Relaxed structures from a DFT study of a Si dangling bond (backed by three Si, a centre of the Pb family) near the interface of SiO2 on Si(001) under 1.5% biaxial compression

They can include metastable forms and reference structures, such as a clean host or a free molecule. Learned potentials proposed many of the starting structures, and made any amorphous part.

A periodic cell (H11O138Si266, charge +1), relaxed in HSE06:
415
Lattice="10.7253 10.7253 0 -10.7253 10.7253 0 0.5164 0.1638 30.357" pbc="T T T"
O -7.943 8.059 0.164
O 2.783 8.058 0.165
O -2.531 2.662 0.261
O -2.531 13.388 0.26
Si 1.634 6.976 0.62
Si -6.831 9.172 0.636
Si 3.896 9.172 0.636
Si -6.362 14.761 0.625
Si 4.364 14.763 0.624
Si 1.634 17.701 0.619
Si 1.272 1.281 0.73
Si 1.273 12.004 0.729
Si -1.418 3.724 0.836
Si -3.387 7.247 0.807
Si -1.718 8.956 0.788
Si -3.576 12.24 0.798
Si 7.15 12.239 0.798
Si -1.418 14.449 0.836
Si -3.387 17.971 0.808
Si -1.718 19.68 0.789
Si 2.791 5.312 1.865
Si 2.791 16.037 1.864
Si -2.514 5.427 2.014
Si -5.229 8.08 1.986
Si 0.101 8.076 2.006
Si 5.497 8.08 1.987
Si -7.928 10.758 1.988
Si 2.799 10.758 1.988
Si -2.514 16.151 2.015
Si 0.101 18.801 2.006
Si -5.129 13.44 2.083
Si 5.597 13.44 2.082
Si 0.051 2.581 2.209
Si -2.536 10.673 2.151
Si 8.19 10.672 2.152
Si 0.05 13.305 2.207
Si -6.567 6.647 3.296
Si 4.159 6.646 3.298
Si 1.482 4.023 3.36
Si -3.84 4.09 3.438
Si -1.145 6.684 3.425
Si -9.276 9.423 3.379
Si 1.449 9.424 3.379
Si -6.558 12.084 3.367
Si 4.168 12.085 3.367
Si 1.481 14.748 3.358
Si -3.84 14.815 3.439
Si -1.144 17.409 3.425
Si -3.986 9.415 3.46
Si 6.741 9.414 3.461
Si -1.228 11.974 3.569
Si 9.499 11.973 3.57
Si -7.908 8.023 4.684
Si -2.563 8.038 4.747
Si 2.817 8.023 4.683
Si -7.905 13.416 4.748
Si 2.82 13.417 4.747
Si -2.562 18.762 4.748
Si -2.554 2.693 4.817
Si 0.174 5.345 4.791
Si -5.245 5.383 4.771
Si -5.275 10.764 4.822
Si 5.451 10.765 4.822
Si -2.555 13.418 4.818
Si -5.245 16.107 4.772
Si 0.175 16.07 4.791
Si -10.565 10.676 4.869
Si 0.158 10.677 4.869
Si -3.895 6.715 6.145
Si 1.507 6.711 6.128
Si -6.61 9.365 6.124
Si 4.115 9.366 6.123
Si -6.57 14.752 6.138
Si 4.154 14.755 6.137
Si -3.893 17.438 6.146
Si 1.507 17.436 6.129
Si -1.18 4.01 6.162
Si -1.232 9.348 6.172
Si -9.232 12.074 6.159
Si -3.91 12.092 6.178
Si 1.489 12.077 6.157
Si 6.816 12.094 6.177
Si -1.18 14.735 6.162
Si -1.23 20.072 6.173
Si 0.143 2.667 7.541
Si -2.545 5.355 7.502
Si 2.827 5.371 7.52
Si 0.134 8.016 7.511
Si -5.246 8.058 7.514
Si 5.481 8.057 7.51
Si -7.919 10.711 7.521
Si -2.558 10.73 7.527
Si 2.802 10.713 7.517
Si 8.17 10.731 7.524
Si -5.241 13.428 7.536
Si 0.142 13.395 7.544
Si 5.485 13.432 7.532
Si -2.544 16.078 7.506
Si 2.828 16.1 7.523
Si 0.137 18.742 7.514
Si 1.49 4.015 8.888
Si -1.199 6.678 8.878
Si 4.162 6.711 8.905
Si -3.915 9.403 8.894
Si 1.451 9.376 8.884
Si 6.813 9.403 8.887
Si -6.578 12.068 8.875
Si -1.217 12.062 8.916
Si 4.14 12.075 8.866
Si 9.511 12.06 8.915
Si -3.876 14.749 8.9
Si 1.488 14.746 8.888
Si 6.846 14.756 8.897
Si -1.194 17.4 8.881
Si 4.161 17.439 8.912
Si 1.457 20.098 8.889
Si -2.562 8.024 10.214
Si 5.473 10.769 10.246
Si -2.558 18.751 10.211
Si 0.138 5.334 10.251
Si 2.796 8.051 10.268
Si 0.125 10.707 10.274
Si -5.25 10.764 10.265
Si -7.896 13.402 10.265
Si -2.557 13.408 10.302
Si 2.832 13.412 10.262
Si 8.169 13.414 10.29
Si -5.211 16.09 10.271
Si 0.144 16.065 10.262
Si 5.518 16.095 10.276
Si 2.801 18.78 10.281
Si 0.132 21.434 10.274
Si -3.865 6.71 11.643
Si 1.479 6.658 11.625
Si -6.594 9.439 11.633
Si -1.253 9.352 11.599
Si 4.128 9.441 11.608
Si -9.231 12.054 11.626
Si 1.487 12.066 11.611
Si -6.534 14.734 11.64
Si 4.181 14.748 11.645
Si -3.859 17.427 11.632
Si 1.486 17.387 11.642
Si -1.238 20.067 11.594
Si -1.192 4.023 11.654
Si -3.941 12.096 11.677
Si 6.773 12.106 11.655
Si -1.188 14.747 11.657
Si 0.052 7.95 12.94
Si -5.225 8.096 12.944
Si 5.495 8.099 12.92
Si 8.108 10.685 12.916
Si 0.165 2.663 12.986
Si 2.856 5.339 13.006
Si -2.53 5.365 13.037
Si -2.621 10.669 12.961
Si 2.811 10.763 13.034
Si 0.173 13.391 12.993
Si -2.528 16.092 13.037
Si 2.877 16.086 13.032
Si 0.067 18.687 12.959
Si -7.915 10.758 13.063
Si -5.251 13.448 13.121
Si 5.479 13.459 13.112
Si 1.393 9.319 14.206
Si -1.249 12.015 14.231
Si 9.455 12.017 14.214
Si 4.242 6.75 14.304
Si 1.416 20.021 14.256
Si 1.538 3.974 14.374
Si -3.946 9.374 14.409
Si 6.811 9.362 14.357
Si 1.547 14.707 14.374
Si 4.228 17.511 14.352
Si -1.226 6.693 14.463
Si -6.595 12.097 14.518
Si 4.106 12.113 14.489
Si -3.855 14.816 14.469
Si 6.856 14.831 14.477
Si -1.214 17.405 14.463
Si 10.736 10.595 15.54
Si 2.71 8.005 15.591
Si 0.016 10.572 15.566
Si 0.195 5.309 15.718
Si -2.481 13.353 15.684
Si 8.24 13.365 15.671
Si 0.209 16.031 15.735
Si 2.779 18.787 15.666
Si -5.024 5.687 15.818
Si 5.689 5.669 15.799
Si -2.607 8.053 15.816
Si 8.139 8.073 15.802
Si -5.241 10.726 15.839
Si 5.537 10.776 15.779
Si 2.99 2.899 15.915
Si 3.006 13.638 15.921
O 1.068 0.882 16.272
O 1.123 11.5 16.343
Si 4.169 9.243 16.817
Si -0.788 3.608 16.933
Si -0.761 14.302 16.931
Si 4.159 4.541 17.021
Si 1.742 6.451 17.039
Si 4.174 15.279 17.031
Si 1.763 17.199 17.032
Si -6.808 9.496 17.079
Si -1.463 9.593 17.077
Si 9.283 9.616 17.073
Si -3.591 11.86 17.091
Si 7.16 11.881 17.105
Si 0.8 1.991 17.424
O 2.314 2.583 17.436
Si 6.79 7.037 17.422
Si 0.83 12.673 17.431
O 2.341 13.273 17.431
Si -3.92 7.022 17.472
O 2.979 5.54 17.573
O -2.503 10.746 17.599
O 8.216 10.743 17.61
O 2.971 16.249 17.577
H -7.728 10.44 17.767
H -1.207 4.012 18.281
O -5.796 14.688 18.322
H -1.157 14.687 18.296
O 4.939 14.689 18.333
O 1.091 7.138 18.35
O -0.887 8.865 18.422
O -4.096 12.678 18.406
O 6.622 12.674 18.414
O 1.083 17.843 18.356
O -0.876 19.602 18.413
Si -5.466 8.41 18.606
O 0.249 1.225 18.734
Si 5.254 8.419 18.661
O 0.277 11.954 18.763
O -3.262 4.366 19.145
Si -0.238 7.568 19.146
Si -4.526 14.073 19.085
Si 6.202 14.073 19.105
O -3.277 15.115 19.098
O -1.306 17.063 19.116
Si -0.242 18.295 19.133
O -1.269 6.317 19.157
Si -2.843 5.929 19.355
Si -2.863 16.664 19.35
O -4.858 9.685 19.463
O 5.807 9.722 19.47
O -6.079 7.394 19.748
O 4.635 7.4 19.768
Si -0.014 1.241 20.325
Si -0.01 11.974 20.349
O 0.216 8.001 20.629
O -4.987 13.823 20.592
O 5.725 13.801 20.602
O 0.181 18.709 20.63
O -1.588 11.901 20.738
O 9.135 11.911 20.733
O 0.614 2.605 20.87
O -3.101 6.25 20.936
Si -5.212 10.261 20.942
O -10.048 10.622 20.91
O 0.692 10.639 20.943
O 0.594 13.348 20.898
O -3.117 16.976 20.929
Si 5.489 10.281 20.973
O -6.207 11.528 20.956
O 4.48 11.529 21.001
O 3.174 3.003 21.27
O 3.155 13.744 21.279
Si -6.273 7.539 21.357
Si 4.446 7.538 21.39
Si -6.11 13.062 21.46
Si 4.591 13.074 21.482
Si 0.055 9.295 21.582
O -3.847 10.748 21.623
O 6.871 10.764 21.61
Si 0.038 20.015 21.569
O 2.936 7.136 21.749
O 2.941 17.864 21.733
Si 1.689 3.298 21.84
O 1.439 4.909 21.771
O -5.941 9.072 21.76
O 4.788 9.069 21.78
O -1.537 9.515 21.789
O 9.172 9.524 21.783
O 1.426 15.653 21.788
Si -2.283 10.947 21.861
Si 8.438 10.96 21.856
Si 1.673 14.043 21.86
O -5.296 6.574 22.192
O 5.431 6.571 22.204
Si -3.796 6.026 22.39
Si -3.792 16.747 22.396
Si 2.239 5.993 22.655
Si 2.25 16.735 22.654
O -3.819 4.471 22.849
O -3.811 15.195 22.85
O 0.781 9.065 22.988
O -5.594 13.199 22.987
O 5.113 13.213 23.005
O 0.766 19.799 22.976
O 1.439 2.671 23.303
O -2.077 11.569 23.327
O 8.637 11.58 23.323
O 1.435 13.416 23.323
O 3.392 5.163 23.421
O 3.396 15.894 23.419
O -3.091 6.863 23.581
O -3.079 17.59 23.575
O 1.317 6.653 23.791
Si -4.594 14.158 23.829
Si 6.126 14.171 23.835
O 1.345 17.405 23.799
H 1.873 3.044 24.074
H 1.868 13.793 24.093
Si 0.654 8.055 24.234
Si 0.661 18.797 24.231
O -0.874 7.763 24.567
O -0.863 18.482 24.569
O -3.583 13.232 24.662
O 7.134 13.237 24.666
Si -2.739 11.863 24.763
Si 7.98 11.869 24.763
O -5.437 15.009 24.914
O 5.291 15.026 24.923
Si 3.856 5.011 24.951
Si -2.277 7.117 24.956
Si 3.855 15.747 24.95
Si -2.268 17.843 24.956
O -3.69 10.623 25.212
O 7.032 10.625 25.208
O 1.365 8.704 25.501
O 1.363 19.471 25.491
O 2.713 4.071 25.614
O 2.715 14.802 25.614
O 3.969 6.447 25.656
O 3.962 17.182 25.656
O -2.084 5.714 25.752
O -1.533 12.077 25.809
O 9.187 12.081 25.807
O -2.087 16.439 25.753
O 7.753 8.184 25.945
O -2.979 8.179 25.952
O -5.465 8.743 26.069
O 5.265 8.735 26.063
Si -3.992 9.402 26.235
Si 6.735 9.403 26.231
H 2.844 10.56 26.346
H -7.871 10.575 26.363
O 0.732 2.604 26.486
O 0.736 13.331 26.483
Si 4.404 7.545 26.76
Si -6.328 7.551 26.761
Si -8.637 9.396 26.774
Si 2.088 9.379 26.773
Si 2.009 3.474 26.936
Si 2.012 14.201 26.935
Si -0.765 2.175 26.953
Si -0.759 12.898 26.951
O -1.565 3.548 27.262
Si -1.892 5.134 27.252
O -1.561 14.271 27.259
Si -1.889 15.856 27.251
O 3.091 8.246 27.38
O 3.082 18.977 27.377
O -3.864 9.995 27.742
O 6.859 9.995 27.739
O -7.657 13.243 27.681
O 3.071 13.243 27.679
O -5.526 14.82 27.737
O 5.2 14.821 27.738
O 1.63 4.697 27.908
O -5.481 6.764 27.898
O 5.253 6.761 27.896
O 0.988 9.815 27.869
O 1.633 15.42 27.912
O 0.987 20.55 27.871
O -0.677 5.95 27.969
O -0.674 16.675 27.965
O -3.247 5.367 28.085
O -5.378 12.132 28.058
O 5.349 12.132 28.059
O -3.243 16.085 28.087
O -0.62 11.906 28.224
O 10.095 11.907 28.225
Si -6.209 13.479 28.346
Si 4.518 13.479 28.345
Si -4.809 16.111 28.425
Si 5.913 16.115 28.424
Si -4.631 10.915 28.826
Si 6.095 10.914 28.826
Si 0.572 5.444 28.87
Si 0.075 10.616 28.923
Si 10.795 10.62 28.925
Si 0.573 16.169 28.869
O 1.354 6.626 29.635
O -1 9.59 29.569
O 9.723 9.589 29.569
O -5.698 10.007 29.634
O 5.029 10.006 29.635
O 1.354 17.352 29.634
H -3.145 7.168 29.733
H -3.144 17.891 29.734
O -0.003 4.384 29.933
O -3.597 11.588 29.854
O 7.13 11.586 29.854
O -6.348 13.762 29.933
O 4.378 13.762 29.933
O -0.004 15.111 29.933
O -5.021 15.996 30.034
O 5.703 15.998 30.034
H 2.326 2.416 30.136
H 2.326 13.142 30.137
O -9.799 11.095 30.204
O 0.937 11.089 30.2

A periodic cell (H11O138Si266, net moment 1 μB), relaxed in HSE06:
415
Lattice="10.7253 10.7253 0 -10.7253 10.7253 0 0.5164 0.1638 30.357" pbc="T T T"
O -7.944 8.058 0.163
O 2.783 8.058 0.164
O -2.53 2.662 0.26
O -2.532 13.387 0.259
Si 1.635 6.976 0.621
Si -6.831 9.171 0.637
Si 3.896 9.172 0.637
Si -6.36 14.762 0.624
Si 4.364 14.762 0.624
Si 1.634 17.7 0.62
Si 1.274 1.281 0.731
Si 1.274 12.005 0.729
Si -1.417 3.724 0.838
Si -3.386 7.247 0.809
Si -1.716 8.956 0.789
Si -3.576 12.239 0.798
Si 7.15 12.239 0.798
Si -1.419 14.449 0.836
Si -3.386 17.972 0.809
Si -1.717 19.681 0.79
Si 2.792 5.312 1.866
Si 2.791 16.036 1.865
Si -2.514 5.427 2.016
Si -5.228 8.08 1.988
Si 0.102 8.076 2.007
Si 5.498 8.08 1.988
Si -7.927 10.758 1.99
Si 2.799 10.758 1.989
Si -2.514 16.152 2.016
Si 0.101 18.801 2.007
Si -5.128 13.44 2.083
Si 5.597 13.44 2.083
Si 0.05 2.579 2.21
Si -2.536 10.673 2.152
Si 8.189 10.673 2.154
Si 0.049 13.305 2.208
Si -6.567 6.646 3.299
Si 4.159 6.646 3.3
Si 1.482 4.022 3.361
Si -3.84 4.09 3.441
Si -1.144 6.684 3.427
Si -9.276 9.423 3.381
Si 1.449 9.424 3.381
Si -6.558 12.085 3.369
Si 4.168 12.085 3.369
Si 1.481 14.747 3.36
Si -3.84 14.815 3.441
Si -1.144 17.409 3.427
Si -3.985 9.415 3.462
Si 6.74 9.414 3.464
Si -1.228 11.974 3.57
Si 9.497 11.973 3.572
Si -7.908 8.022 4.686
Si 2.817 8.023 4.687
Si -2.555 2.693 4.821
Si 0.175 5.345 4.793
Si -5.245 5.382 4.774
Si -2.562 8.038 4.75
Si -5.274 10.765 4.824
Si 5.45 10.765 4.825
Si -7.905 13.416 4.751
Si -2.554 13.418 4.82
Si 2.82 13.417 4.75
Si -5.244 16.107 4.775
Si 0.175 16.07 4.793
Si -2.562 18.763 4.75
Si -10.566 10.676 4.872
Si 0.159 10.677 4.871
Si -3.894 6.714 6.149
Si 1.507 6.711 6.132
Si -6.609 9.365 6.126
Si 4.115 9.366 6.127
Si -6.57 14.753 6.142
Si 4.154 14.754 6.141
Si -3.894 17.438 6.15
Si 1.507 17.435 6.132
Si -1.18 4.01 6.165
Si -1.231 9.348 6.176
Si -9.234 12.075 6.161
Si -3.91 12.093 6.181
Si 1.49 12.076 6.161
Si 6.815 12.093 6.181
Si -1.18 14.735 6.165
Si -1.231 20.072 6.176
Si 0.143 2.669 7.545
Si -2.545 5.354 7.507
Si 2.828 5.373 7.526
Si 0.136 8.017 7.516
Si -5.245 8.058 7.516
Si 5.48 8.058 7.515
Si -7.921 10.71 7.523
Si -2.557 10.731 7.531
Si 2.802 10.712 7.523
Si 8.169 10.73 7.53
Si -5.241 13.429 7.539
Si 0.142 13.395 7.547
Si 5.484 13.43 7.538
Si -2.544 16.078 7.509
Si 2.828 16.098 7.527
Si 0.136 18.741 7.516
Si 1.49 4.017 8.892
Si -1.197 6.677 8.883
Si 4.162 6.713 8.913
Si -3.914 9.403 8.896
Si 1.453 9.375 8.892
Si 6.811 9.403 8.895
Si -6.581 12.069 8.875
Si -1.216 12.062 8.921
Si 4.141 12.072 8.874
Si 9.51 12.061 8.919
Si 1.489 14.744 8.894
Si -3.878 14.753 8.905
Si 6.847 14.754 8.902
Si -1.196 17.401 8.884
Si 4.161 17.439 8.914
Si 1.455 20.099 8.891
Si -2.559 8.026 10.217
Si -2.559 18.75 10.217
Si 0.142 5.337 10.259
Si 2.799 8.055 10.28
Si 0.128 10.709 10.28
Si -5.253 10.765 10.264
Si 5.469 10.765 10.259
Si -7.894 13.405 10.268
Si -2.558 13.409 10.303
Si 2.831 13.409 10.27
Si 8.167 13.41 10.298
Si -5.209 16.094 10.278
Si 0.142 16.064 10.264
Si 5.516 16.095 10.277
Si 2.799 18.779 10.283
Si 0.13 21.433 10.278
Si -3.863 6.71 11.642
Si 1.483 6.66 11.637
Si 9.48 9.349 11.601
Si -6.595 9.44 11.633
Si -1.248 9.35 11.604
Si 4.129 9.44 11.631
Si -9.232 12.056 11.625
Si 1.493 12.058 11.626
Si -6.54 14.741 11.645
Si 4.183 14.747 11.648
Si -3.863 17.435 11.642
Si 1.482 17.388 11.644
Si -1.19 4.022 11.656
Si -3.947 12.099 11.676
Si 6.774 12.101 11.667
Si -1.19 14.748 11.661
Si -5.225 8.095 12.942
Si 5.499 8.097 12.941
Si 8.094 10.671 12.938
Si 0.167 2.663 12.99
Si -2.528 5.366 13.037
Si 2.871 5.353 13.021
Si 0.063 7.961 12.951
Si -2.627 10.67 12.953
Si 0.17 13.389 12.994
Si -2.529 16.093 13.04
Si 2.873 16.084 13.031
Si 0.061 18.688 12.959
Si -7.917 10.759 13.062
Si 2.81 10.759 13.062
Si -5.252 13.455 13.123
Si 5.473 13.455 13.117
Si 1.413 9.294 14.247
Si -1.26 12.013 14.224
Si 9.452 12.015 14.212
Si 4.227 6.774 14.336
Si 4.228 17.508 14.348
Si 1.411 20.023 14.253
Si 1.543 3.979 14.371
Si -3.944 9.373 14.406
Si 6.783 9.379 14.397
Si 1.545 14.705 14.377
Si -1.218 6.69 14.459
Si -6.597 12.101 14.517
Si 4.129 12.103 14.513
Si -3.864 14.828 14.477
Si 6.86 14.827 14.472
Si -1.223 17.415 14.467
Si 10.727 10.589 15.542
Si 0.015 10.579 15.552
Si 0.21 5.319 15.719
Si 2.78 8.059 15.651
Si -2.484 13.358 15.677
Si 8.235 13.358 15.673
Si 0.207 16.04 15.725
Si 2.779 18.789 15.657
Si -5.023 5.683 15.812
Si 5.696 5.686 15.812
Si -2.597 8.054 15.81
Si 8.12 8.063 15.812
Si -5.239 10.729 15.834
Si 5.485 10.732 15.831
Si 2.995 2.906 15.917
Si 3.002 13.631 15.92
O 1.062 0.872 16.276
O 1.092 11.557 16.305
Si -0.786 3.612 16.92
Si -0.773 14.321 16.925
Si 4.167 4.548 17.021
Si 1.766 6.478 17.024
Si 3.927 9.491 17.037
Si 4.171 15.276 17.023
Si 1.764 17.203 17.024
Si -6.806 9.497 17.072
Si -1.454 9.599 17.072
Si 9.269 9.608 17.07
Si -3.588 11.863 17.087
Si 7.133 11.865 17.089
Si 0.798 1.992 17.417
O 2.314 2.577 17.431
Si 0.815 12.698 17.423
O 2.327 13.294 17.434
Si -3.918 7.023 17.461
Si 6.786 7.04 17.46
O 2.973 5.528 17.572
O -2.505 10.744 17.596
O 8.217 10.749 17.599
O 2.975 16.256 17.57
H -7.726 10.439 17.761
H -1.2 4.009 18.273
O 1.09 7.129 18.347
O -5.79 14.687 18.324
H -1.179 14.713 18.283
O 4.939 14.695 18.328
O 1.09 17.855 18.348
O -0.886 8.866 18.419
O -4.095 12.674 18.405
O 6.626 12.676 18.407
O -0.881 19.6 18.414
Si -5.465 8.409 18.598
Si 5.236 8.436 18.607
O 0.253 1.234 18.736
O 0.261 11.958 18.747
O -3.263 4.368 19.141
Si -0.234 7.566 19.136
Si -4.52 14.072 19.086
Si 6.203 14.072 19.094
O -3.266 15.101 19.121
O -1.281 17.051 19.134
Si -0.238 18.294 19.129
O -1.271 6.317 19.152
Si -2.844 5.93 19.346
Si -2.852 16.662 19.338
O -4.861 9.683 19.462
O 5.863 9.693 19.472
O -6.076 7.392 19.743
O 4.622 7.414 19.742
Si -0.015 1.247 20.324
Si -0.017 11.971 20.332
O 0.21 7.995 20.625
O -4.989 13.81 20.59
O 5.725 13.806 20.595
O 0.2 18.718 20.623
O -1.594 11.901 20.732
O 9.136 11.91 20.735
O 0.606 2.612 20.877
O -3.101 6.25 20.931
Si -5.215 10.258 20.939
O -10.042 10.633 20.915
O 0.684 10.636 20.928
O 0.592 13.339 20.891
O -3.101 16.972 20.926
Si 5.511 10.263 20.952
O -6.216 11.52 20.961
O 4.501 11.517 20.979
O 3.169 2.999 21.272
O 3.158 13.721 21.277
Si -6.27 7.535 21.351
Si 4.449 7.541 21.354
Si -6.115 13.057 21.457
Si 4.601 13.057 21.466
Si 0.05 9.292 21.569
O -3.852 10.749 21.622
O 6.875 10.762 21.627
Si 0.047 20.019 21.563
O 2.939 7.144 21.742
O 2.944 17.858 21.729
Si 1.686 3.305 21.839
O 1.441 4.916 21.766
O -5.938 9.065 21.76
O 4.798 9.065 21.774
O -1.543 9.514 21.784
O 9.181 9.521 21.781
Si 1.677 14.03 21.848
O 1.435 15.64 21.774
Si -2.287 10.946 21.852
Si 8.442 10.956 21.855
O -5.296 6.569 22.19
O 5.424 6.561 22.174
Si -3.794 6.023 22.382
Si -3.799 16.745 22.376
Si 2.246 6.003 22.644
Si 2.25 16.727 22.642
O -3.815 4.469 22.846
O -3.816 15.193 22.843
O 0.773 9.07 22.98
O -5.599 13.196 22.986
O 5.118 13.204 22.994
O 0.772 19.798 22.974
O 1.435 2.688 23.307
O -2.078 11.567 23.322
O 8.651 11.572 23.325
O 1.431 13.413 23.317
O 3.391 5.166 23.416
O 3.394 15.889 23.415
O -3.091 6.86 23.578
O -3.104 17.585 23.575
O 1.325 6.66 23.784
Si -4.597 14.159 23.819
Si 6.126 14.163 23.823
O 1.336 17.393 23.784
H 1.875 3.062 24.073
H 1.874 13.789 24.081
Si 0.655 8.058 24.223
Si 0.653 18.785 24.217
O -0.874 18.474 24.545
O -0.871 7.758 24.564
O -3.585 13.232 24.656
O 7.137 13.233 24.658
Si -2.74 11.865 24.755
Si 7.984 11.867 24.757
Si 3.857 5.014 24.943
O -5.438 15.007 24.91
O 5.29 15.015 24.915
Si 3.858 15.742 24.943
Si -2.279 17.839 24.942
Si -2.276 7.116 24.95
O -3.69 10.625 25.211
O 7.035 10.625 25.21
O 1.363 8.711 25.493
O 1.346 19.442 25.493
O 2.714 4.077 25.614
O 2.717 14.803 25.614
O 3.969 17.178 25.649
O 3.973 6.448 25.652
O -2.088 16.439 25.748
O -2.084 5.715 25.753
O -1.534 12.08 25.803
O 9.187 12.083 25.808
O -2.977 8.18 25.947
O 7.754 8.182 25.942
O -5.463 8.741 26.067
O 5.266 8.737 26.065
Si -3.99 9.402 26.231
Si 6.738 9.402 26.229
H -7.888 10.562 26.337
H 2.845 10.561 26.343
O 0.733 2.607 26.485
O 0.736 13.33 26.483
Si -6.326 7.548 26.755
Si 4.404 7.545 26.756
Si -8.646 9.383 26.762
Si 2.087 9.381 26.765
Si 2.01 3.477 26.933
Si -0.761 12.899 26.947
Si 2.013 14.201 26.933
Si -0.764 2.176 26.952
Si -1.89 15.858 27.245
O -1.564 3.549 27.264
Si -1.891 5.135 27.251
O -1.561 14.272 27.257
O 3.089 8.246 27.373
O 3.081 18.973 27.368
O -3.865 9.993 27.74
O 6.862 9.993 27.739
O -7.656 13.245 27.679
O 3.072 13.243 27.677
O -5.522 14.818 27.735
O 5.202 14.819 27.736
O 1.63 4.697 27.91
O -5.482 6.761 27.895
O 5.25 6.761 27.895
O 0.987 9.816 27.864
O 1.632 15.419 27.911
O 0.986 20.545 27.866
O -0.676 5.951 27.969
O -0.673 16.674 27.961
O -3.247 5.367 28.085
O -5.38 12.129 28.058
O 5.349 12.129 28.058
O -3.243 16.088 28.083
O -0.624 11.904 28.218
O 10.099 11.907 28.224
Si -6.208 13.478 28.343
Si 4.519 13.478 28.344
Si -4.808 16.111 28.422
Si 5.913 16.114 28.423
Si -4.631 10.913 28.826
Si 6.097 10.912 28.825
Si 0.573 5.444 28.871
Si 0.076 10.617 28.919
Si 10.799 10.619 28.923
Si 0.572 16.168 28.868
O 1.354 6.626 29.635
O -0.997 9.591 29.569
O 9.727 9.591 29.571
O -5.697 10.004 29.634
O 5.03 10.004 29.634
O 1.353 17.351 29.634
H -3.144 7.168 29.736
H -3.143 17.893 29.735
O -0.003 4.384 29.933
O -3.597 11.588 29.852
O 7.131 11.587 29.852
O -6.346 13.762 29.931
O 4.38 13.761 29.931
O -0.008 15.111 29.93
O -5.019 15.995 30.032
O 5.702 15.997 30.032
H 2.328 2.421 30.142
H 2.329 13.146 30.141
O -9.788 11.095 30.197
O 0.939 11.094 30.193
